Crystal record: AgYOS (Pmm2)

This crystal was derived from KYOS (Pmm2; itself a randomly generated crystal) by replacing K by Ag.

Method
PBEsol: plane-wave DFT (VASP), gave the structure
G0W0@PBE: many-body GW (VASP), at the PBEsol geometry
SevenNet-0+D3(BJ): machine-learned potential, relaxed for itself
r2SCAN: meta-GGA DFT (GPAW), at the PBEsol geometry

Computing times, on virtual CPUs of a shared server
Method | k-points | One run
PBEsol (VASP) | 8×7×4 | not given
r2SCAN (GPAW) | 8×7×4 | 4.3 min on 2 CPUs
HSEsol (VASP) | 4×4×3 | not given
G0W0@PBE (VASP) | 4×3×2 | not given
SevenNet-0+D3(BJ) | n/a | under 1 s on 1 CPU
One run is the wall time to compute the 4-atom cell from scratch, at fixed geometry with those k-points, plus any analysis of its bands, orbitals and charges, which differs between methods.

The cell's proportions changed by 91% as it relaxed. The G0W0@PBE gap is rough, as its k-mesh is coarse. The formation energy's elemental references include the S8 molecule. In PBEsol, the valence edge lies off the points of symmetry and was only roughly located, which at times puts the hole mass 10% or more off.

Structure
The crystal is orthorhombic, Pmm2 (No. 25), with a = 4.046 Å, b = 4.376 Å, c = 4.037 Å. Its sites are O 1b (0, 1/2, 0.849); S 1c (1/2, 0, 0.297); Ag 1d (1/2, 1/2, 0.566); Y 1a (0, 0, 0.818). Y has 2 O at 2.19 and 4 S at 2.80 to 2.92 Å; Ag has 2 O at 2.32 and 2 S at 2.44 Å.

Properties
Band gap (eV): PBEsol gives 0.59, G0W0@PBE gives 1.35, r2SCAN gives 0.92
Formation energy (eV/atom): PBEsol gives −1.686, SevenNet-0+D3(BJ) gives −1.673
Volume per atom (Å³): PBEsol gives 17.87, SevenNet-0+D3(BJ) gives 18.57
Bulk modulus (GPa): PBEsol gives 77, SevenNet-0+D3(BJ) gives 79
Harmonic-mean electron mass (m_e): PBEsol gives 0.575
Harmonic-mean hole mass (m_e): PBEsol gives 1.03

In PBEsol the gap is indirect; the valence edge is mainly O p and Ag d. LAK in the program VASP has no result, as its relaxation didn't settle in 14 steps.

Stability
At 0 K, PBEsol finds no imaginary vibration at the zone centre, though SevenNet-0+D3(BJ) finds a vibration that is very soft or unstable.